Relaxed structures from a DFT study of TeEt2 adsorbed on hydroxylated α-Al2O3(0001), with 15.3 bridging OH per nm²

They can include metastable forms and reference structures, such as a clean host or a free molecule. Learned potentials proposed many of the starting structures, and made any amorphous part.

The free adsorbate (C4H10Te), relaxed in r2SCAN+rVV10:
15
C4H10Te
Te 0.311 -0.461 1.884
C -0.829 -1.655 -0.743
C 0.459 -1.608 0.056
H -1.643 -2.082 -0.157
H -1.138 -0.66 -1.066
H -0.699 -2.264 -1.643
H 1.284 -1.192 -0.52
H 0.761 -2.6 0.395
C 0.685 1.87 -0.129
C -0.299 1.37 0.91
H 0.333 2.806 -0.572
H 1.667 2.048 0.309
H 0.81 1.153 -0.942
H -1.288 1.196 0.487
H -0.414 2.078 1.732

A slab (Al49C4H31O84Te), relaxed in r2SCAN+rVV10 with the first 35 atoms held:
169
Lattice="12.5758 0 0 -6.2879 10.891 0 0 0 28" pbc="T T F"
Al 0.001 0 5
Al 8.085 1.556 5
Al 3.594 3.112 5
Al -0.897 4.668 5
Al 7.187 6.224 5
Al 2.696 7.78 5
Al -1.796 9.335 5
O 11.002 0.59 5.137
O 1.299 1.069 5.137
O 3.871 1.453 5.137
O 6.511 2.146 5.137
O 9.383 2.625 5.137
O -0.621 3.009 5.137
O 2.019 3.702 5.137
O 4.892 4.181 5.137
O 7.464 4.565 5.137
O -2.472 5.258 5.137
O 0.401 5.737 5.137
O 2.972 6.121 5.137
O 5.612 6.814 5.137
O -4.091 7.293 5.137
O -1.519 7.677 5.137
O 1.121 8.369 5.137
O 3.994 8.848 5.137
O 6.565 9.233 5.137
O -3.37 9.925 5.137
O -0.498 10.404 5.137
O 2.074 10.789 5.137
Al 5.391 1.038 6.002
Al 0.899 2.594 6.002
Al 8.984 4.149 6.002
Al 4.492 5.705 6.002
Al 0.001 7.261 6.002
Al -4.49 8.817 6.002
Al 3.594 10.373 6.002
Al 2.696 0.519 6.281
Al 10.78 2.075 6.281
Al 6.289 3.631 6.281
Al 1.797 5.187 6.281
Al -2.695 6.742 6.281
Al 5.391 8.298 6.281
Al 0.899 9.854 6.28
O 4.275 0.065 7.282
O 6.789 0.559 7.278
O 9.598 0.933 7.279
O -0.216 1.621 7.281
O 2.298 2.115 7.279
O 5.106 2.488 7.278
O 7.868 3.177 7.281
O 10.382 3.671 7.278
O 0.614 4.045 7.279
O 3.376 4.734 7.279
O 5.89 5.227 7.277
O 8.699 5.601 7.28
O -1.115 6.289 7.282
O 1.398 6.783 7.279
O 4.207 7.157 7.278
O 6.971 7.845 7.28
O -3.092 8.338 7.279
O -0.284 8.712 7.28
O 2.478 9.4 7.28
O 4.992 9.895 7.279
O -4.774 10.268 7.279
Al 3.595 3.112 8.15
Al 8.086 1.555 8.15
Al -0.898 4.666 8.151
Al 7.186 6.223 8.153
Al 2.696 7.778 8.15
Al -1.796 9.333 8.152
Al -6.286 10.889 8.152
Al 5.387 1.039 8.611
Al 0.896 2.594 8.611
Al 8.978 4.151 8.612
Al 4.49 5.706 8.611
Al -0.003 7.261 8.612
Al -4.494 8.816 8.613
Al 3.592 10.373 8.611
O 8.361 0.121 9.463
O 11.185 0.478 9.47
O 1.111 0.964 9.466
O 3.87 1.675 9.466
O 6.691 2.03 9.472
O 9.198 2.52 9.464
O -0.622 3.233 9.465
O 2.201 3.59 9.468
O 4.702 4.073 9.458
O 7.459 4.788 9.463
O -2.29 5.145 9.471
O 0.213 5.632 9.467
O 2.97 6.345 9.463
O 5.797 6.706 9.461
O 8.299 7.188 9.469
O -1.521 7.9 9.466
O 1.304 8.257 9.468
O 3.806 8.744 9.466
O 6.564 9.457 9.464
O -3.186 9.813 9.47
O -0.685 10.3 9.467
Al 2.695 0.517 10.385
Al 10.781 2.074 10.386
Al 6.285 3.629 10.394
Al 1.798 5.185 10.385
Al -2.695 6.741 10.39
Al 5.392 8.295 10.386
Al 0.899 9.853 10.379
Al 12.554 0.02 10.723
Al 8.064 1.578 10.719
Al 3.574 3.13 10.718
Al -0.921 4.688 10.723
Al 7.161 6.239 10.726
Al 2.673 7.8 10.722
Al -1.818 9.356 10.724
O 6.951 0.438 11.622
O 9.603 1.103 11.572
O -0.421 1.542 11.631
O 2.442 1.999 11.602
O 5.107 2.666 11.587
O 7.661 3.099 11.615
O -2.04 3.553 11.616
H 8.397 3.733 11.637
O 0.621 4.215 11.575
O 3.174 4.656 11.623
O 6.016 5.117 11.577
H 3.933 5.265 11.634
O 8.704 5.764 11.571
O -1.32 6.209 11.63
O 1.55 6.667 11.612
H -0.568 6.825 11.65
O 4.213 7.326 11.567
O 6.762 7.762 11.63
O -2.942 8.223 11.614
O -0.275 8.881 11.568
O 2.274 9.323 11.628
O 5.141 9.778 11.61
H 3.034 9.931 11.645
O -4.768 10.434 11.568
O -2.218 10.88 11.633
H 4.82 0.607 11.655
H 0.334 2.155 11.651
H 7.516 8.376 11.651
H 7.398 0.098 12.402
H 2.832 1.716 12.432
H -1.628 3.259 12.432
H 1.955 6.383 12.435
H -2.543 7.934 12.438
H 5.535 9.49 12.437
H 9.763 1.391 12.47
H 5.263 3.03 12.466
H 0.767 4.503 12.475
H 6.24 4.88 12.485
H 8.851 6.029 12.479
H 4.386 7.574 12.475
H -0.112 9.148 12.472
H -4.598 10.689 12.474
H 7.186 1.785 13.748
H 2.905 3.635 13.868
H 8.928 3.519 13.99
H 4.459 1.648 14.055
H 9.555 2.009 14.665
C 7.408 2.178 14.739
H 2.085 2.307 14.701
C 8.795 2.789 14.79
C 2.916 3.017 14.769
C 4.235 2.278 14.919
Te 5.886 3.676 15.084
H 7.267 1.41 15.499
H 2.722 3.659 15.631
H 8.993 3.277 15.747
H 4.257 1.659 15.816

A slab (Al49C4H31O84Te), relaxed in r2SCAN+rVV10 with the first 35 atoms held:
169
Lattice="12.5758 0 0 -6.2879 10.891 0 0 0 28" pbc="T T F"
Al 0.001 0 5
Al 8.085 1.556 5
Al 3.594 3.112 5
Al -0.897 4.668 5
Al 7.187 6.224 5
Al 2.696 7.78 5
Al -1.796 9.335 5
O 11.002 0.59 5.137
O 1.299 1.069 5.137
O 3.871 1.453 5.137
O 6.511 2.146 5.137
O 9.383 2.625 5.137
O -0.621 3.009 5.137
O 2.019 3.702 5.137
O 4.892 4.181 5.137
O 7.464 4.565 5.137
O -2.472 5.258 5.137
O 0.401 5.737 5.137
O 2.972 6.121 5.137
O 5.612 6.814 5.137
O -4.091 7.293 5.137
O -1.519 7.677 5.137
O 1.121 8.369 5.137
O 3.994 8.848 5.137
O 6.565 9.233 5.137
O -3.37 9.925 5.137
O -0.498 10.404 5.137
O 2.074 10.789 5.137
Al 5.391 1.038 6.002
Al 0.899 2.594 6.002
Al 8.984 4.149 6.002
Al 4.492 5.705 6.002
Al 0.001 7.261 6.002
Al -4.49 8.817 6.002
Al 3.594 10.373 6.002
Al 2.695 0.519 6.281
Al 10.78 2.075 6.281
Al 6.289 3.631 6.281
Al 1.798 5.187 6.281
Al -2.694 6.743 6.281
Al 5.39 8.299 6.281
Al 0.899 9.854 6.28
O 4.275 0.066 7.282
O 6.788 0.559 7.279
O 9.597 0.933 7.278
O -0.215 1.622 7.28
O 2.298 2.115 7.279
O 5.106 2.489 7.28
O 7.868 3.177 7.28
O 10.382 3.67 7.278
O 0.616 4.045 7.279
O 3.377 4.733 7.281
O 5.89 5.227 7.279
O 8.7 5.601 7.278
O -1.114 6.289 7.28
O 1.4 6.783 7.279
O 4.208 7.155 7.279
O 6.969 7.844 7.281
O -3.092 8.338 7.278
O -0.284 8.712 7.279
O 2.478 9.401 7.279
O 4.992 9.894 7.277
O -4.775 10.268 7.28
Al 8.086 1.554 8.15
Al 2.697 7.78 8.149
Al 0 -0.001 8.152
Al 3.594 3.11 8.152
Al -0.896 4.666 8.15
Al 7.188 6.222 8.151
Al -1.796 9.334 8.151
Al 5.386 1.038 8.611
Al 0.897 2.592 8.612
Al 8.981 4.15 8.61
Al 4.489 5.707 8.612
Al -0.002 7.261 8.611
Al -4.497 8.819 8.613
Al 3.592 10.373 8.611
O 8.36 0.121 9.464
O 11.187 0.483 9.459
O 1.113 0.964 9.468
O 3.869 1.677 9.466
O 6.694 2.034 9.468
O 9.196 2.521 9.466
O -0.622 3.232 9.464
O 2.204 3.59 9.47
O 4.705 4.078 9.468
O 7.462 4.788 9.46
O -2.286 5.145 9.466
O 0.214 5.631 9.464
O 2.972 6.343 9.466
O 5.792 6.699 9.476
O 8.299 7.188 9.464
O -1.52 7.9 9.464
O 1.303 8.258 9.467
O 3.803 8.74 9.46
O 6.56 9.455 9.464
O -3.188 9.812 9.471
O -0.685 10.3 9.467
Al 2.694 0.518 10.391
Al 10.781 2.071 10.384
Al 6.289 3.63 10.379
Al 1.796 5.185 10.386
Al -2.692 6.741 10.383
Al 5.387 8.298 10.399
Al 0.899 9.852 10.385
Al 12.551 0.015 10.725
Al 8.062 1.576 10.721
Al 3.572 3.133 10.725
Al -0.92 4.686 10.721
Al 7.168 6.247 10.721
Al 2.673 7.797 10.717
Al -1.82 9.355 10.723
O 6.94 0.443 11.612
O 9.602 1.102 11.568
O -0.425 1.539 11.629
O 2.447 2 11.613
O 5.115 2.658 11.569
O 7.666 3.1 11.628
O -2.043 3.554 11.611
H 8.425 3.707 11.638
O 0.621 4.21 11.568
O 3.17 4.655 11.634
O 6.057 5.106 11.623
O 8.713 5.762 11.556
O -1.318 6.208 11.629
O 1.542 6.666 11.601
H -0.562 6.819 11.648
O 4.206 7.335 11.594
O 6.764 7.765 11.625
O -2.938 8.218 11.617
H 7.499 8.4 11.648
O -0.278 8.881 11.572
O 2.274 9.322 11.627
O 5.116 9.787 11.574
H 3.033 9.932 11.632
O -4.769 10.431 11.568
O -2.219 10.877 11.63
H 4.821 0.601 11.651
H 0.33 2.151 11.651
H 3.917 5.276 11.662
H 7.348 0.155 12.432
H 2.84 1.71 12.439
H -1.639 3.262 12.432
H 6.506 4.774 12.405
H 1.937 6.384 12.429
H -2.519 7.919 12.428
H 9.774 1.361 12.472
H 5.275 2.931 12.472
H 0.789 4.472 12.473
H 8.891 6.003 12.464
H 4.338 7.706 12.471
H -0.125 9.165 12.473
H 5.339 9.566 12.487
H -4.617 10.675 12.48
H 5.624 6.364 13.724
H 2.363 8.118 13.878
H 7.957 7.252 13.972
H 3.015 6.531 14.321
H 7.87 5.556 14.477
C 6.02 6.644 14.699
C 7.536 6.572 14.717
C 2.537 7.434 14.712
H 1.564 7.138 15.12
Te 5.357 8.664 15.104
H 5.571 6.026 15.478
H 7.943 6.835 15.694
C 3.39 8.077 15.789
H 2.943 8.998 16.166
H 3.557 7.415 16.638

A slab (Al49C4H31O84Te), relaxed in r2SCAN+rVV10 with the first 35 atoms held:
169
Lattice="12.5758 0 0 -6.2879 10.891 0 0 0 28" pbc="T T F"
Al 0.001 0 5
Al 8.085 1.556 5
Al 3.594 3.112 5
Al -0.897 4.668 5
Al 7.187 6.224 5
Al 2.696 7.78 5
Al -1.796 9.335 5
O 11.002 0.59 5.137
O 1.299 1.069 5.137
O 3.871 1.453 5.137
O 6.511 2.146 5.137
O 9.383 2.625 5.137
O -0.621 3.009 5.137
O 2.019 3.702 5.137
O 4.892 4.181 5.137
O 7.464 4.565 5.137
O -2.472 5.258 5.137
O 0.401 5.737 5.137
O 2.972 6.121 5.137
O 5.612 6.814 5.137
O -4.091 7.293 5.137
O -1.519 7.677 5.137
O 1.121 8.369 5.137
O 3.994 8.848 5.137
O 6.565 9.233 5.137
O -3.37 9.925 5.137
O -0.498 10.404 5.137
O 2.074 10.789 5.137
Al 5.391 1.038 6.002
Al 0.899 2.594 6.002
Al 8.984 4.149 6.002
Al 4.492 5.705 6.002
Al 0.001 7.261 6.002
Al -4.49 8.817 6.002
Al 3.594 10.373 6.002
Al 2.696 0.519 6.281
Al 10.78 2.075 6.281
Al 6.288 3.631 6.281
Al 1.797 5.187 6.281
Al -2.694 6.743 6.281
Al 5.391 8.299 6.281
Al 0.899 9.854 6.28
O 4.275 0.065 7.281
O 6.789 0.558 7.277
O 9.598 0.933 7.279
O -0.216 1.621 7.282
O 2.297 2.115 7.278
O 5.106 2.488 7.278
O 7.869 3.177 7.28
O 10.382 3.671 7.278
O 0.615 4.045 7.279
O 3.376 4.734 7.28
O 5.89 5.228 7.278
O 8.7 5.601 7.279
O -1.114 6.289 7.281
O 1.399 6.783 7.279
O 4.208 7.157 7.279
O 6.97 7.845 7.281
O -3.092 8.338 7.279
O -0.284 8.712 7.279
O 2.479 9.401 7.279
O 4.993 9.895 7.278
O -4.775 10.268 7.28
Al 8.085 1.554 8.15
Al 2.697 7.779 8.148
Al 3.594 3.111 8.152
Al -0.897 4.666 8.151
Al 7.188 6.222 8.151
Al -1.795 9.334 8.152
Al -6.286 10.89 8.152
Al 5.386 1.038 8.611
Al 0.897 2.594 8.612
Al 8.98 4.15 8.61
Al 4.489 5.705 8.611
Al -0.003 7.262 8.611
Al -4.494 8.818 8.612
Al 3.591 10.375 8.611
O 8.36 0.12 9.463
O 11.186 0.477 9.47
O 1.112 0.964 9.467
O 3.868 1.675 9.464
O 6.694 2.032 9.464
O 9.199 2.519 9.464
O -0.622 3.232 9.465
O 2.202 3.589 9.469
O 4.703 4.073 9.46
O 7.461 4.788 9.461
O -2.288 5.144 9.468
O 0.214 5.632 9.467
O 2.972 6.346 9.464
O 5.794 6.703 9.471
O 8.297 7.188 9.467
O -1.521 7.9 9.464
O 1.304 8.259 9.466
O 3.807 8.746 9.465
O 6.564 9.454 9.467
O -3.188 9.812 9.47
O -0.685 10.299 9.466
Al 2.697 0.518 10.389
Al 10.781 2.073 10.385
Al 6.284 3.625 10.387
Al 1.799 5.184 10.387
Al -2.694 6.741 10.384
Al 5.39 8.296 10.387
Al 0.897 9.854 10.388
Al 12.555 0.02 10.723
Al 8.063 1.576 10.719
Al 3.576 3.129 10.726
Al -0.92 4.688 10.723
Al 7.166 6.237 10.723
Al 2.669 7.801 10.714
Al -1.82 9.356 10.724
O 6.936 0.446 11.606
O 9.604 1.097 11.566
O -0.422 1.542 11.629
O 2.448 2 11.614
O 5.115 2.663 11.575
O 7.671 3.103 11.614
O -2.042 3.554 11.614
H 8.421 3.72 11.607
O 0.622 4.212 11.571
O 3.173 4.656 11.623
O 6.026 5.112 11.586
H 3.932 5.264 11.638
O 8.711 5.765 11.562
O -1.321 6.209 11.631
O 1.546 6.669 11.607
O 4.205 7.338 11.581
O 6.766 7.758 11.638
O -2.944 8.221 11.612
O -0.278 8.88 11.569
O 2.271 9.321 11.629
O 5.149 9.776 11.619
H 3.018 9.943 11.648
O -4.768 10.434 11.572
O -2.219 10.877 11.629
H 4.819 0.606 11.655
H 0.332 2.155 11.651
H -0.567 6.824 11.65
H 7.521 8.371 11.653
H 7.319 0.171 12.442
H 2.851 1.721 12.44
H -1.634 3.261 12.433
H 6.311 4.794 12.449
H 1.944 6.398 12.438
H -2.546 7.934 12.437
H 5.571 9.49 12.433
H 9.771 1.359 12.471
H 5.276 2.92 12.489
H 0.783 4.483 12.475
H 8.88 6.035 12.464
H 4.31 7.699 12.462
H -0.113 9.143 12.474
H -4.599 10.705 12.473
H 8.23 4.247 13.736
H 5.542 6.455 13.71
H 3.266 5.437 13.983
H 7.891 6.72 14.247
H 3.23 7.13 14.511
C 8.04 4.606 14.746
C 3.645 6.14 14.729
H -3.069 6.177 14.721
C 5.165 6.187 14.697
C 8.437 6.059 14.927
Te 5.938 4.212 15.158
H 8.57 3.96 15.445
H 5.566 6.872 15.442
H 3.271 5.841 15.71
H 8.254 6.409 15.944

A slab (Al49C4H31O84Te), relaxed in r2SCAN+rVV10 with the first 35 atoms held:
169
Lattice="12.5758 0 0 -6.2879 10.891 0 0 0 28" pbc="T T F"
Al 0.001 0 5
Al 8.085 1.556 5
Al 3.594 3.112 5
Al -0.897 4.668 5
Al 7.187 6.224 5
Al 2.696 7.78 5
Al -1.796 9.335 5
O 11.002 0.59 5.137
O 1.299 1.069 5.137
O 3.871 1.453 5.137
O 6.511 2.146 5.137
O 9.383 2.625 5.137
O -0.621 3.009 5.137
O 2.019 3.702 5.137
O 4.892 4.181 5.137
O 7.464 4.565 5.137
O -2.472 5.258 5.137
O 0.401 5.737 5.137
O 2.972 6.121 5.137
O 5.612 6.814 5.137
O -4.091 7.293 5.137
O -1.519 7.677 5.137
O 1.121 8.369 5.137
O 3.994 8.848 5.137
O 6.565 9.233 5.137
O -3.37 9.925 5.137
O -0.498 10.404 5.137
O 2.074 10.789 5.137
Al 5.391 1.038 6.002
Al 0.899 2.594 6.002
Al 8.984 4.149 6.002
Al 4.492 5.705 6.002
Al 0.001 7.261 6.002
Al -4.49 8.817 6.002
Al 3.594 10.373 6.002
Al 2.696 0.519 6.281
Al 10.78 2.075 6.28
Al 6.289 3.631 6.281
Al 1.797 5.187 6.281
Al -2.695 6.743 6.281
Al 5.391 8.298 6.281
Al 0.899 9.854 6.281
O 4.276 0.067 7.279
O 6.789 0.56 7.278
O 9.598 0.933 7.279
O -0.216 1.621 7.28
O 2.298 2.115 7.279
O 5.107 2.489 7.28
O 7.868 3.177 7.281
O 10.382 3.671 7.278
O 0.615 4.045 7.278
O 3.377 4.733 7.281
O 5.891 5.226 7.279
O 8.699 5.599 7.279
O -1.115 6.288 7.281
O 1.399 6.782 7.278
O 4.207 7.156 7.279
O 6.97 7.845 7.279
O -3.092 8.339 7.277
O -0.284 8.712 7.28
O 2.478 9.4 7.281
O 4.992 9.894 7.278
O -4.775 10.268 7.278
Al -0.897 4.666 8.148
Al 8.086 1.555 8.151
Al 3.596 3.11 8.152
Al 7.188 6.223 8.151
Al 2.696 7.777 8.151
Al -1.796 9.335 8.152
Al -6.286 10.889 8.15
Al 5.388 1.038 8.612
Al 0.898 2.593 8.61
Al 8.979 4.151 8.612
Al 4.49 5.705 8.611
Al -0.005 7.262 8.611
Al -4.492 8.817 8.612
Al 3.591 10.372 8.611
O 8.36 0.121 9.464
O 11.186 0.477 9.467
O 1.112 0.965 9.467
O 3.869 1.676 9.466
O 6.694 2.034 9.471
O 9.196 2.52 9.465
O -0.621 3.232 9.46
O 2.203 3.589 9.469
O 4.706 4.076 9.467
O 7.463 4.787 9.468
O -2.292 5.144 9.473
O 0.216 5.631 9.464
O 2.971 6.344 9.464
O 5.795 6.7 9.466
O 8.296 7.184 9.46
O -1.524 7.899 9.464
O 1.305 8.255 9.468
O 3.806 8.744 9.467
O 6.564 9.457 9.463
O -3.185 9.818 9.462
O -0.684 10.301 9.465
Al 2.696 0.515 10.387
Al 10.78 2.072 10.379
Al 6.289 3.629 10.39
Al 1.8 5.185 10.385
Al -2.699 6.742 10.399
Al 5.391 8.296 10.385
Al 0.9 9.853 10.383
Al 12.553 0.019 10.722
Al 8.062 1.577 10.724
Al 3.572 3.13 10.723
Al -0.917 4.686 10.714
Al 7.165 6.243 10.721
Al 2.673 7.8 10.724
Al -1.817 9.35 10.723
O 6.938 0.442 11.612
O 9.605 1.099 11.567
O -0.423 1.543 11.628
O 2.448 1.998 11.611
H 0.334 2.154 11.645
O 5.113 2.654 11.571
O 7.663 3.098 11.634
O -2.037 3.55 11.607
O 0.622 4.21 11.568
O 3.171 4.652 11.629
O 6.038 5.111 11.611
H 3.926 5.265 11.649
O 8.698 5.783 11.595
O -1.313 6.21 11.617
O 1.552 6.665 11.617
H -0.571 6.839 11.623
O 4.214 7.322 11.568
O 6.761 7.767 11.623
O -2.963 8.232 11.578
H 7.517 8.379 11.639
O -0.271 8.875 11.558
O 2.272 9.321 11.63
O 5.141 9.778 11.611
O -4.77 10.438 11.569
O -2.217 10.872 11.634
H 4.824 0.597 11.652
H 8.413 3.716 11.663
H 3.027 9.934 11.65
H 7.337 0.152 12.436
H 2.844 1.711 12.437
H -1.622 3.233 12.413
H 6.439 4.834 12.438
H 1.968 6.369 12.431
H 5.543 9.488 12.434
H 9.773 1.358 12.472
H 5.279 2.92 12.475
H 0.794 4.468 12.473
H 8.816 6.139 12.481
H 4.387 7.58 12.473
H -2.764 8.005 12.494
H -0.107 9.148 12.46
H -4.606 10.692 12.476
H -1.905 5.112 13.557
H -0.502 7.37 13.839
H -1.441 9.725 14.043
H 9.363 4.451 14.541
C -2.267 4.995 14.577
H 0.226 9.672 14.645
C -0.801 7.783 14.804
C -0.791 9.302 14.814
H -1.005 3.329 15.113
Te -2.794 7.009 15.159
C -1.255 4.327 15.489
H -0.325 4.895 15.538
H -0.157 7.377 15.583
H -1.119 9.699 15.777
H -1.633 4.218 16.507

The free adsorbate (C4H10Te), relaxed in r2SCAN+rVV10:
15
C4H10Te
Te 0.044 1.119 0.051
C -2.933 0.422 0.041
C -1.596 -0.29 -0.048
H -3.031 0.971 0.978
H -3.063 1.131 -0.778
H -3.753 -0.299 -0.011
H -1.49 -0.832 -0.987
H -1.456 -0.986 0.778
C 2.957 0.194 0.013
C 1.568 -0.416 -0.014
H 3.718 -0.59 -0.016
H 3.122 0.848 -0.845
H 3.119 0.78 0.918
H 1.397 -1.063 0.845
H 1.397 -0.988 -0.925
